Relaxed structures from a DFT study of the intrinsic stacking fault on (111) in a random zinc-blende In0.5Ga0.5P alloy

They can include metastable forms and reference structures, such as a clean host or a free molecule. Learned potentials proposed many of the starting structures, and made any amorphous part.

The alloy (36 Ga, 36 In and 72 P atoms), relaxed in r2SCAN:
144
Lattice="12.0444 -6.9538 0 0 13.9076 0 0 -2.3179 19.6921" pbc="T T T"
Ga 10.053 -5.772 0.355
In 8.145 -2.362 0.433
In 1.968 1.261 0.398
In 6.057 1.262 0.407
Ga 0.001 4.645 0.411
In 11.978 4.621 0.377
Ga 4.009 4.69 0.374
Ga 7.982 4.677 0.393
Ga 1.992 8.049 0.405
In 6.029 8.028 0.42
Ga 10.053 1.133 0.456
In 4.01 11.507 0.458
P 10.036 -5.675 2.76
P 11.962 -2.362 2.809
P 10.025 1.022 2.829
P 4.126 4.618 2.778
P 7.891 4.709 2.77
P 2.144 8.156 2.77
P 5.901 1.215 2.923
P 1.996 1.327 2.95
P 12.014 4.665 2.882
P 4.052 -2.456 2.98
P 8.141 -2.425 2.962
P 6.037 8.098 2.985
Ga 11.993 -4.596 3.618
In 2.03 5.777 3.61
Ga 8.053 -4.69 3.677
In 6.088 -1.17 3.733
Ga 10.045 -1.214 3.661
In 2.028 -1.116 3.72
In 8.021 2.337 3.732
Ga 4.01 2.407 3.672
Ga 6.004 5.811 3.686
In 9.952 5.857 3.668
In 0.035 9.233 3.705
Ga 4.045 9.217 3.731
P 8.027 -4.812 6.049
P 12.027 -4.655 5.983
P 9.98 -1.097 6.042
P 4.152 2.405 6.053
P 6.021 5.785 6.097
P 2.098 5.899 6.14
P 3.902 9.213 6.122
P 2.015 -1.265 6.232
P 6.196 -1.109 6.247
P 9.877 5.692 6.207
P 8.067 2.327 6.291
P 12.039 2.446 6.253
In 2.023 3.501 6.897
Ga 6.073 3.525 6.908
Ga 7.98 6.898 6.921
Ga 4.067 6.957 6.886
In 11.963 -7 6.988
In 6.021 -3.533 6.97
In 9.998 -3.481 6.954
In 4.063 0.022 6.968
Ga 8.116 0.031 7.001
In 12.029 0.03 7.031
Ga 10.031 3.464 7.012
Ga 2.007 10.417 7.016
P 4.045 6.992 9.249
P 6.022 3.499 9.271
P 8.101 7.027 9.301
P 8.202 -0.087 9.397
P 10.165 3.375 9.38
P 1.824 3.52 9.422
P 2.024 10.553 9.412
P 11.881 -7.018 9.528
P 10.005 -3.515 9.515
P 6.046 -3.351 9.515
P 3.988 -0.082 9.488
P 11.943 -0.109 9.571
Ga 9.978 -5.792 10.247
In 6.095 1.128 10.16
Ga 10.058 1.15 10.247
In 8.107 4.649 10.201
Ga 12.027 4.609 10.212
In 3.954 4.65 10.213
In 2.006 8.126 10.224
Ga 11.947 -2.38 10.314
Ga 4.031 -2.312 10.253
Ga 8.072 -2.33 10.276
In 1.928 1.15 10.292
In 6.052 8.136 10.299
P 9.89 -5.768 12.647
P 4.135 -2.376 12.644
P 10.034 1.31 12.632
P 11.967 4.595 12.603
P 11.994 -2.485 12.707
P 8.052 -2.437 12.679
P 6.039 1.237 12.679
P 1.99 1.279 12.806
P 3.904 4.685 12.766
P 8.123 4.736 12.76
P 2.15 8.016 12.761
P 6.035 8.034 12.859
Ga 10.006 -3.563 13.49
Ga 6.06 -3.544 13.463
In 8.04 -0.011 13.516
In 12.024 -0.047 13.473
Ga 10.039 3.54 13.514
In 2.01 10.422 13.52
In 11.972 -6.936 13.55
In 4.039 0.015 13.579
Ga 1.982 3.508 13.575
In 6.03 3.57 13.623
Ga 4.05 6.895 13.577
Ga 8.06 6.96 13.574
P 5.983 -3.485 15.836
P 10.045 -3.652 15.893
P 10.044 3.615 15.934
P 4.019 6.786 15.947
P 11.944 -0.04 16.001
P 7.861 0.088 16.045
P 2.115 3.437 15.969
P 8.2 6.876 15.972
P 0.058 0.032 16.108
P 4.012 0.18 16.13
P 1.849 10.518 16.054
P 6.066 3.545 16.171
In 6.077 8.051 16.73
Ga 10.104 -5.855 16.807
In 3.984 -2.262 16.813
In 8.041 -2.339 16.787
Ga 4.021 4.581 16.846
Ga 8.092 4.654 16.829
Ga 11.972 4.721 16.825
In 1.992 8.08 16.786
Ga 2.013 1.231 16.852
In 9.951 1.236 16.868
Ga 5.982 1.275 16.875
In 0.008 4.548 16.865
P 10.189 -5.853 19.195
P 5.996 1.342 19.241
P 3.904 4.595 19.236
P 8.164 4.595 19.23
P 11.95 4.688 19.199
P 4.015 -2.328 19.326
P 8.143 -2.283 19.325
P 2.012 1.344 19.25
P 1.969 7.951 19.305
P 6.081 8.081 19.252
P 12.022 -2.334 19.425
P 9.87 1.078 19.407

The alloy (36 Ga, 36 In and 72 P atoms), relaxed in r2SCAN:
144
Lattice="12.0444 -6.9538 0 0 13.9076 0 2.0074 1.159 19.6941" pbc="T T T"
In 8.136 -2.363 0.425
Ga 12.035 -2.309 0.407
In 1.965 1.252 0.398
In 6.054 1.268 0.411
In 11.979 4.622 0.371
Ga 4.014 4.698 0.372
Ga 7.981 4.679 0.395
Ga 1.993 8.043 0.406
In 6.024 8.025 0.428
Ga 10.051 8.132 0.355
Ga 10.053 1.133 0.458
In 4.014 11.509 0.453
P 11.953 -2.364 2.803
P 10.026 1.02 2.829
P 4.13 4.619 2.777
P 7.888 4.706 2.773
P 2.144 8.149 2.771
P 10.036 8.225 2.762
P 5.901 1.22 2.927
P 12.017 4.669 2.878
P 8.134 -2.427 2.954
P 1.992 1.321 2.951
P 6.035 8.094 2.991
P 4.054 11.449 2.974
Ga 11.992 -4.595 3.617
In 2.028 5.767 3.601
In 6.086 -1.166 3.727
Ga 10.038 -1.217 3.655
In 8.025 2.337 3.739
In 12.081 2.284 3.696
Ga 4.003 2.407 3.671
Ga 6.006 5.809 3.698
In 9.95 5.848 3.674
Ga 4.043 9.217 3.728
Ga 8.054 9.217 3.671
In 2.035 12.787 3.726
P 12.028 -4.642 5.983
P 9.975 -1.094 6.033
P 8.032 9.101 6.042
P 4.144 2.407 6.052
P 6.026 5.786 6.113
P 2.101 5.89 6.127
P 3.906 9.221 6.119
P 6.197 -1.097 6.24
P 12.046 2.46 6.244
P 9.875 5.682 6.216
P 2.031 12.645 6.241
P 8.077 2.33 6.301
In 2.022 3.502 6.925
Ga 6.069 3.512 6.904
Ga 7.991 6.91 6.93
Ga 4.06 6.964 6.872
In 9.995 -3.474 6.957
In 4.074 0.032 6.99
Ga 8.117 0.033 7.002
In 12.034 0.04 6.986
Ga 10.044 3.454 7.047
In 11.965 6.91 6.952
Ga 2.012 10.417 7.026
In 6.029 10.387 6.955
P 4.023 7.007 9.23
P 6.01 3.468 9.263
P 8.118 7.054 9.313
P 8.203 -0.091 9.398
P 10.185 3.354 9.431
P 2.025 10.546 9.427
P 10.001 -3.5 9.52
P 4.003 -0.073 9.515
P 11.95 -0.101 9.511
P 1.823 3.521 9.46
P 11.88 6.894 9.48
P 6.058 10.58 9.495
In 8.091 4.649 10.129
In 6.119 1.116 10.227
Ga 12.046 4.645 10.229
In 3.971 4.672 10.191
In 1.982 8.114 10.25
In 6.032 8.159 10.244
Ga 4.039 11.589 10.246
Ga 8.072 -2.319 10.304
Ga 11.932 -2.337 10.293
In 1.911 1.129 10.289
Ga 10.074 1.091 10.271
Ga 10.022 8.136 10.257
P 12.047 4.77 12.624
P 4.127 11.49 12.633
P 8.04 -2.372 12.728
P 11.913 -2.293 12.679
P 10.058 1.029 12.676
P 8.025 4.701 12.654
P 4.006 4.761 12.733
P 10.108 8.199 12.663
P 1.918 1.132 12.804
P 6.167 1.115 12.771
P 1.974 7.947 12.801
P 5.903 8.145 12.781
Ga 10.045 -3.481 13.514
Ga 8.089 -0.08 13.486
Ga 12.009 -0.085 13.51
In 4.033 -0.049 13.54
In 10.037 3.461 13.492
Ga 12.001 7.003 13.53
In 1.996 10.397 13.493
Ga 6.047 10.392 13.489
In 1.959 3.538 13.596
In 6.032 3.52 13.612
Ga 3.999 6.963 13.599
In 8.041 7.038 13.603
P 10.198 -3.569 15.93
P 12.047 -0.175 15.908
P 8.006 -0.031 15.853
P 12.023 7.083 15.945
P 6.022 10.273 15.882
P 9.86 3.561 16.029
P 4.128 6.9 15.984
P 1.914 10.403 16.016
P 3.863 0.067 16.073
P 2.073 3.522 16.141
P 6.012 3.66 16.154
P 8.074 7.02 16.155
In 8.082 -2.405 16.722
Ga 12.095 -2.384 16.802
In 10.048 1.141 16.797
Ga 1.929 1.236 16.811
In 6 1.205 16.806
Ga 6.033 8.07 16.819
Ga 10.086 8.132 16.833
In 4.016 11.546 16.803
Ga 4.023 4.709 16.894
In 11.946 4.706 16.873
Ga 7.991 4.755 16.875
In 2.018 8.027 16.859
P 13.953 -5.744 19.189
P 8.084 -2.36 19.245
P 12.185 -2.381 19.193
P 8.006 4.823 19.241
P 5.913 8.079 19.22
P 10.165 8.075 19.234
P 6.026 1.152 19.323
P 10.148 1.199 19.333
P 4.02 4.821 19.278
P 3.981 11.423 19.317
P 11.876 4.554 19.412
P 1.984 8.097 19.422

The alloy (36 Ga, 36 In and 72 P atoms), relaxed in r2SCAN:
144
Lattice="12.0444 -6.9538 0 0 13.9076 0 -2.0074 1.159 19.6918" pbc="T T T"
Ga 10.052 -5.774 0.363
In 8.144 -2.369 0.422
In 1.972 1.265 0.403
In 6.052 1.261 0.405
Ga -0.004 4.644 0.414
In 11.981 4.625 0.372
Ga 4.006 4.7 0.373
Ga 7.985 4.68 0.395
Ga 1.993 8.046 0.408
In 6.021 8.017 0.425
Ga 10.056 1.133 0.457
In 4.009 11.515 0.45
P 10.036 -5.683 2.768
P 10.03 1.019 2.828
P -0.085 4.588 2.811
P 4.127 4.618 2.779
P 7.894 4.711 2.775
P 2.143 8.15 2.772
P 8.138 -2.43 2.95
P 5.903 1.219 2.922
P -0.023 11.625 2.877
P 1.997 1.33 2.955
P 6.037 8.089 2.989
P 4.052 11.451 2.97
Ga -0.054 2.356 3.625
In 2.031 5.77 3.612
In 6.088 -1.169 3.717
Ga 10.04 -1.22 3.653
In 2.035 -1.112 3.722
In 8.028 2.339 3.728
Ga 4.011 2.407 3.678
Ga 6.002 5.805 3.698
In 9.958 5.849 3.682
In 0.035 9.242 3.698
Ga 4.046 9.215 3.718
Ga 8.052 9.218 3.676
P 9.97 -1.098 6.03
P -0.028 2.299 5.994
P 8.021 9.103 6.048
P 4.148 2.403 6.062
P 6.014 5.778 6.113
P 2.101 5.889 6.14
P 3.902 9.217 6.104
P 6.195 -1.101 6.229
P 9.88 5.685 6.225
P -0.005 9.423 6.246
P 2.024 12.654 6.235
P 8.075 2.333 6.289
In 2.014 3.49 6.913
Ga 6.077 3.506 6.92
Ga 7.979 6.9 6.908
Ga 4.059 6.969 6.888
In 9.99 -3.475 6.969
In 4.074 0.021 6.987
Ga 8.11 0.04 6.983
In -0.017 6.999 6.974
Ga 2.018 10.424 6.999
In 6.01 10.388 6.955
In -0.077 13.859 7
Ga 10.034 3.457 7.057
P 6.028 3.456 9.285
P 4.03 7.02 9.253
P 8.101 7.035 9.277
P 8.189 -0.081 9.371
P 10.168 3.352 9.447
P 1.811 3.502 9.443
P 2.044 10.551 9.388
P 9.994 -3.499 9.538
P 6.025 -3.324 9.496
P 4.004 -0.093 9.512
P -0.103 6.863 9.496
P -0.154 13.831 9.542
In 3.96 4.658 10.143
In 6.106 1.094 10.249
In 8.089 4.666 10.189
In 1.966 8.142 10.222
Ga 9.98 8.112 10.231
Ga 0.03 11.543 10.224
Ga 4.016 -2.32 10.302
Ga 8.038 -2.299 10.259
In 1.943 1.127 10.322
Ga 10.055 1.081 10.267
Ga -0.101 4.633 10.276
In 6.062 8.17 10.255
P -0.02 4.745 12.65
P 9.931 8.078 12.619
P 0.132 11.484 12.615
P 7.91 -2.27 12.654
P 9.99 1.005 12.671
P 4.024 4.704 12.667
P 8.03 4.792 12.737
P 4.024 11.524 12.73
P 6.065 1.034 12.803
P 2.133 1.107 12.84
P 1.908 8.152 12.765
P 6.114 8.202 12.797
Ga 6.045 -3.454 13.53
In 9.991 -3.446 13.536
Ga 4.07 -0.096 13.512
Ga 8.032 -0.081 13.527
In 10.046 3.428 13.471
Ga -0.03 6.964 13.514
Ga 2.039 10.389 13.501
In -0.032 13.861 13.508
In 2.006 3.537 13.598
In 6.019 3.473 13.557
In 4.019 7.033 13.634
Ga 8.028 7.027 13.568
P 6.19 -3.546 15.943
P 8.059 -0.174 15.918
P 3.987 -0.036 15.876
P 0.109 6.896 15.923
P 2.007 10.274 15.888
P 9.952 3.43 15.999
P 8.036 7.098 15.97
P -0.174 13.974 16.048
P 10.108 -3.444 16.097
P 5.84 3.568 16.079
P 1.994 3.67 16.144
P 4.059 7.023 16.178
In 4.064 11.5 16.74
Ga 9.97 -5.707 16.832
Ga 8.102 -2.384 16.8
In 6.042 1.132 16.796
In 1.967 1.208 16.785
Ga 2.005 8.064 16.806
Ga 6.081 8.145 16.83
In -0.006 11.547 16.794
In 10.071 1.066 16.866
Ga 0.001 4.714 16.864
In 7.95 4.706 16.868
Ga 3.966 4.761 16.897
P 9.946 -5.736 19.204
P 8.183 -2.384 19.191
P 1.889 8.077 19.211
P 6.153 8.077 19.232
P 2.004 1.154 19.306
P 6.137 1.194 19.333
P 0.001 4.827 19.257
P 3.985 4.824 19.256
P -0.036 11.425 19.309
P 4.067 11.544 19.257
P 10.018 1.142 19.424
P 7.867 4.554 19.408

The alloy (36 Ga, 36 In and 72 P atoms), relaxed in r2SCAN:
144
Lattice="12.0444 -6.9538 0 0 13.9076 0 2.0074 1.159 19.6932" pbc="T T T"
Ga 10.029 8.131 0.347
In 8.149 -2.372 0.432
Ga 12.04 -2.3 0.418
In 1.96 1.26 0.427
In 6.045 1.267 0.386
In 11.968 4.615 0.36
Ga 4.015 4.697 0.357
Ga 7.969 4.666 0.406
In 6.023 8.032 0.445
Ga 2.009 8.056 0.403
Ga 10.062 1.129 0.47
In 4.012 11.506 0.457
P 11.957 -2.36 2.811
P 10.033 1.019 2.841
P 4.131 4.614 2.766
P 7.886 4.7 2.778
P 2.151 8.158 2.768
P 10.024 8.227 2.758
P 5.897 1.224 2.907
P 12.016 4.663 2.868
P 8.141 -2.43 2.96
P 1.992 1.326 2.973
P 6.036 8.097 3.006
P 4.051 11.451 2.976
Ga 11.982 -4.595 3.618
In 2.035 5.773 3.593
In 6.087 -1.163 3.71
Ga 10.041 -1.218 3.669
In 8.021 2.33 3.736
In 12.086 2.284 3.702
Ga 4.01 2.408 3.678
Ga 6.001 5.804 3.695
In 9.952 5.847 3.664
Ga 4.044 9.221 3.74
Ga 8.053 9.22 3.69
In 2.027 12.785 3.726
P 12.013 -4.649 5.985
P 9.976 -1.1 6.049
P 4.146 2.401 6.059
P 6.018 5.776 6.107
P 2.105 5.895 6.12
P 8.029 9.103 6.061
P 3.901 9.223 6.13
P 6.193 -1.099 6.222
P 12.044 2.459 6.249
P 9.871 5.679 6.205
P 2.014 12.645 6.242
P 8.067 2.323 6.297
In 2.015 3.503 6.896
Ga 6.07 3.509 6.92
Ga 7.982 6.898 6.913
Ga 4.066 6.963 6.876
In 9.997 -3.477 6.988
In 4.068 0.017 6.979
Ga 8.108 0.028 6.998
In 12.04 0.04 6.991
Ga 10.033 3.452 7.033
In 11.951 6.907 6.972
Ga 2.005 10.423 7.035
In 6.022 10.396 6.963
P 4.046 7.004 9.234
P 6.021 3.467 9.287
P 8.108 7.034 9.286
P 8.191 -0.095 9.39
P 10.17 3.352 9.412
P 1.823 3.523 9.425
P 2.015 10.556 9.44
P 3.999 -0.096 9.503
P 11.969 -0.087 9.519
P 11.869 6.894 9.507
P 6.053 10.598 9.506
P 10.018 -3.499 9.56
In 1.925 1.135 10.248
In 6.098 1.102 10.222
Ga 10.062 1.091 10.232
In 8.103 4.648 10.162
Ga 12.018 4.632 10.231
In 3.961 4.659 10.177
In 2.013 8.129 10.239
In 6.058 8.177 10.228
Ga 8.078 -2.316 10.309
Ga 11.967 -2.32 10.302
Ga 9.982 8.118 10.253
Ga 4.022 11.581 10.284
P 10.045 1.012 12.608
P 11.914 4.689 12.615
P 9.881 8.072 12.643
P 8.078 -2.346 12.721
P 12.058 -2.21 12.676
P 1.952 1.172 12.744
P 3.93 4.713 12.713
P 8.082 4.687 12.699
P 4.102 11.503 12.681
P 6.026 1.033 12.758
P 2.179 8.059 12.778
P 6.054 8.23 12.759
In 12.073 2.289 13.449
Ga 6.066 -1.24 13.457
Ga 10.067 -1.197 13.471
Ga 2.001 5.8 13.546
Ga 9.982 5.839 13.49
Ga 4.093 9.262 13.527
Ga 8.023 9.271 13.528
In 1.999 12.705 13.538
In 11.932 -4.604 13.551
In 3.995 2.34 13.593
In 8.075 2.3 13.55
In 6.014 5.849 13.599
P 6.067 -1.145 15.826
P 10.194 -1.226 15.873
P 9.909 5.89 15.909
P 8.034 9.103 15.943
P 4.15 9.178 15.908
P 12.116 2.358 15.971
P 2.007 5.659 15.95
P 11.968 -4.647 16.099
P 3.866 2.43 16.134
P 8.048 2.496 16.08
P 5.97 5.777 16.136
P 1.981 12.905 16.08
In 8.092 -2.387 16.716
Ga 12.094 -2.371 16.787
In 5.983 1.203 16.8
In 10.083 1.151 16.824
Ga 1.926 1.251 16.85
Ga 8.006 4.757 16.82
Ga 6.046 8.06 16.811
Ga 10.014 8.092 16.82
In 4.04 11.568 16.771
Ga 3.975 4.682 16.88
In 11.949 4.704 16.868
In 2.069 8.047 16.855
P 13.951 -5.734 19.228
P 8.09 -2.355 19.248
P 12.205 -2.377 19.186
P 8.007 4.828 19.206
P 10.134 8.05 19.232
P 5.925 8.082 19.222
P 6.003 1.146 19.324
P 4.01 4.82 19.277
P 3.98 11.431 19.295
P 10.155 1.192 19.361
P 11.859 4.542 19.411
P 2.002 8.109 19.425

The alloy (36 Ga, 36 In and 72 P atoms), relaxed in r2SCAN:
144
Lattice="12.0444 -6.9538 0 0 13.9076 0 -2.0074 1.159 19.6883" pbc="T T T"
Ga 10.045 -5.776 0.346
In 8.168 -2.376 0.433
In 1.941 1.268 0.407
In 6.042 1.268 0.397
Ga 0.001 4.635 0.409
In 11.963 4.631 0.391
Ga 4.003 4.69 0.379
Ga 7.973 4.675 0.377
Ga 2.008 8.048 0.397
In 3.995 11.513 0.448
Ga 10.06 1.13 0.479
In 6.024 8.021 0.457
P 10.033 -5.681 2.757
P 10.032 1.021 2.848
P -0.086 4.584 2.806
P 4.124 4.61 2.781
P 7.885 4.703 2.76
P 2.154 8.156 2.764
P 5.897 1.224 2.916
P -0.032 11.629 2.891
P 8.147 -2.431 2.96
P 1.986 1.328 2.96
P 6.036 8.091 3.015
P 4.045 11.451 2.971
Ga -0.06 2.355 3.628
In 2.029 5.773 3.596
In 6.086 -1.167 3.703
Ga 10.046 -1.22 3.666
In 2.031 -1.114 3.732
In 8.019 2.337 3.735
Ga 4.004 2.402 3.682
Ga 6.003 5.798 3.697
In 9.941 5.851 3.673
In 0.045 9.24 3.7
Ga 4.043 9.222 3.738
Ga 8.058 9.216 3.686
P 9.982 -1.101 6.044
P -0.026 2.301 5.994
P 4.145 2.398 6.067
P 6.021 5.771 6.111
P 2.109 5.893 6.121
P 8.036 9.099 6.058
P 3.902 9.224 6.127
P 6.193 -1.099 6.217
P 9.87 5.682 6.214
P 0.002 9.417 6.248
P 2.015 12.648 6.247
P 8.066 2.326 6.296
In 2.015 3.502 6.905
Ga 6.068 3.506 6.931
Ga 7.979 6.898 6.923
Ga 4.069 6.964 6.873
In 6.026 10.394 6.948
In 10.001 -3.477 6.986
In 4.069 0.014 6.99
Ga 8.11 0.028 6.985
Ga 10.032 3.452 7.032
In -0.001 6.995 6.981
Ga 2.008 10.426 7.036
In -0.092 13.86 6.989
P 4.046 7.006 9.231
P 6.014 3.462 9.303
P 8.097 7.035 9.297
P 8.191 -0.094 9.375
P 10.162 3.349 9.41
P 1.813 3.524 9.434
P 2.017 10.56 9.442
P 6.055 -3.31 9.488
P 3.985 -0.101 9.515
P -0.072 6.867 9.505
P -0.181 13.845 9.527
P 10.017 -3.497 9.558
In 6.094 1.085 10.218
Ga 10.068 1.084 10.218
In 8.099 4.649 10.175
In 3.95 4.665 10.18
In 2.012 8.132 10.228
In 6.049 8.187 10.237
Ga -0.034 11.573 10.234
Ga 8.076 -2.312 10.287
In 1.916 1.142 10.275
Ga -0.085 4.644 10.306
Ga 9.972 8.122 10.26
Ga 4.036 11.572 10.288
P 10.059 0.997 12.59
P 9.865 8.088 12.65
P -0.139 11.619 12.616
P 8.079 -2.34 12.691
P 3.909 4.728 12.715
P 8.085 4.69 12.717
P 0.001 4.768 12.684
P 4.134 11.485 12.688
P 6.028 1.002 12.753
P 1.946 1.184 12.776
P 2.177 8.065 12.764
P 6.043 8.253 12.771
Ga 8.008 -4.598 13.529
Ga 6.096 -1.261 13.499
Ga 10.036 -1.201 13.484
In 8.085 2.275 13.494
Ga 9.995 5.856 13.491
In 0.028 9.216 13.476
In 2.016 12.68 13.462
In 4.025 2.348 13.57
In -0.134 2.38 13.55
Ga 1.982 5.826 13.564
In 6.001 5.865 13.576
Ga 4.07 9.249 13.57
P 10.043 -1.282 15.901
P 6.187 -1.248 15.894
P 10.024 5.97 15.9
P 7.982 9.262 15.948
P 2.06 -1.146 15.98
P 8.128 2.352 16.006
P 1.954 5.775 15.981
P 4.023 9.103 15.971
P 0.13 9.171 16.01
P -0.163 2.437 16.096
P 4.036 2.501 16.099
P 5.894 5.885 16.102
Ga 8.107 -2.393 16.743
Ga 9.951 -5.711 16.783
In 6.076 1.147 16.822
In 1.955 1.234 16.813
Ga -0.031 4.696 16.817
Ga 3.947 4.754 16.841
Ga 2.041 8.028 16.805
Ga 6.03 8.129 16.82
In 4.097 11.506 16.774
In -0.016 11.585 16.781
In 10.098 1.066 16.896
In 8.001 4.712 16.866
P 8.2 -2.391 19.154
P 0.002 4.824 19.231
P 3.967 4.829 19.218
P 1.916 8.062 19.218
P 6.136 8.077 19.229
P 9.929 8.163 19.175
P 1.978 1.162 19.335
P -0.063 11.434 19.303
P 4.078 11.549 19.293
P 10.025 1.139 19.45
P 6.138 1.192 19.361
P 7.864 4.543 19.41

The alloy (36 Ga, 36 In and 72 P atoms), relaxed in r2SCAN:
144
Lattice="12.0444 -6.9538 0 0 13.9076 0 0 -2.3179 19.6948" pbc="T T T"
In 11.974 4.616 0.346
Ga 10.039 -5.782 0.384
In 8.153 -2.351 0.42
Ga 12.034 -2.309 0.396
In 1.956 1.25 0.423
In 6.054 1.251 0.398
Ga 7.973 4.65 0.381
Ga 4.011 4.675 0.375
In 6.024 8.031 0.441
Ga 1.994 8.058 0.414
In 3.999 11.517 0.45
Ga 10.054 1.122 0.477
P 10.03 -5.683 2.78
P 11.956 -2.362 2.798
P 10.025 1.012 2.844
P 4.131 4.607 2.777
P 7.884 4.694 2.762
P 2.144 8.159 2.776
P 5.898 1.212 2.914
P 12.011 4.662 2.856
P 4.043 -2.457 2.972
P 8.144 -2.426 2.951
P 1.99 1.318 2.971
P 6.036 8.096 3.005
Ga 11.987 -4.592 3.624
In 2.032 5.771 3.593
Ga 8.052 -4.684 3.689
In 6.086 -1.175 3.711
Ga 10.044 -1.224 3.67
In 2.019 -1.127 3.726
In 8.017 2.33 3.734
Ga 4.008 2.4 3.677
Ga 6.004 5.803 3.693
In 9.946 5.839 3.662
In 0.034 9.24 3.7
Ga 4.042 9.221 3.738
P 12.017 -4.641 5.99
P 9.982 -1.102 6.048
P 8.03 -4.799 6.063
P 4.148 2.405 6.057
P 6.02 5.78 6.107
P 2.108 5.899 6.122
P 3.902 9.226 6.131
P 2.013 -1.263 6.239
P 6.197 -1.103 6.222
P 9.87 5.682 6.203
P 0.001 9.417 6.247
P 8.071 2.326 6.292
In 2.018 3.506 6.899
Ga 6.074 3.512 6.915
Ga 7.981 6.902 6.916
Ga 4.067 6.968 6.886
In 11.953 -6.997 6.967
In 6.021 -3.514 6.972
In 9.997 -3.476 6.997
In 4.069 0.018 6.963
Ga 8.113 0.029 6.988
In 12.042 0.042 6.992
Ga 10.035 3.456 7.027
Ga 2.008 10.425 7.037
P 4.041 7.009 9.249
P 6.027 3.469 9.28
P 8.104 7.032 9.293
P 8.198 -0.093 9.379
P 10.174 3.356 9.402
P 1.82 3.523 9.427
P 2.021 10.559 9.443
P 11.872 -7.017 9.501
P 6.046 -3.319 9.516
P 3.999 -0.093 9.482
P 11.965 -0.089 9.52
P 10.01 -3.502 9.573
In 1.929 1.132 10.241
In 6.101 1.099 10.191
Ga 10.065 1.103 10.226
In 8.11 4.646 10.165
Ga 12.022 4.63 10.224
In 3.965 4.653 10.168
Ga 9.986 -5.8 10.256
Ga 4.026 -2.31 10.286
Ga 8.064 -2.307 10.305
Ga 11.962 -2.322 10.308
In 1.999 8.134 10.251
In 6.058 8.17 10.26
P 9.893 -5.85 12.644
P 10.047 1.039 12.6
P 11.92 4.689 12.606
P 4.107 -2.368 12.686
P 8.06 -2.32 12.714
P 6.027 1.037 12.72
P 1.968 1.171 12.735
P 0.009 4.748 12.684
P 3.942 4.699 12.701
P 8.102 4.68 12.703
P 2.155 8.078 12.793
P 6.06 8.231 12.8
Ga 10.048 -1.17 13.431
Ga 8.058 -4.607 13.502
In 11.946 -4.613 13.54
In 1.986 -1.197 13.549
Ga 6.063 -1.196 13.506
In 8.055 2.29 13.549
Ga 2.02 5.798 13.518
Ga 10.003 5.819 13.515
In 0.004 9.269 13.512
Ga 4.079 9.299 13.497
In 4.016 2.323 13.591
In 6.027 5.819 13.604
P 10.108 -1.117 15.81
P 8.199 -4.703 15.894
P 6.028 -0.994 15.906
P 2.131 5.684 15.904
P 4.066 9.31 15.857
P 9.984 5.781 15.951
P 12.033 -4.763 16.081
P 1.854 -1.062 16.099
P 3.961 2.295 16.135
P 7.902 2.404 16.08
P 12.013 2.485 16.057
P 6.019 5.613 16.137
In 8.072 -2.294 16.748
In 2.028 8.09 16.745
Ga 10.081 -5.882 16.795
In 3.988 -2.248 16.786
Ga 5.975 1.235 16.821
Ga 11.955 4.734 16.824
In 6.087 8.072 16.757
Ga 1.976 1.185 16.885
In 9.973 1.183 16.863
In 0.026 4.605 16.859
Ga 4.009 4.559 16.869
Ga 8.054 4.632 16.862
P 10.182 -5.881 19.193
P 5.986 1.323 19.208
P 11.934 4.699 19.209
P 4.001 -2.318 19.311
P 8.151 -2.27 19.303
P 2.006 1.328 19.281
P 3.9 4.589 19.264
P 8.152 4.58 19.264
P 1.973 7.949 19.277
P 6.08 8.089 19.282
P 12.025 -2.316 19.427
P 9.869 1.045 19.407
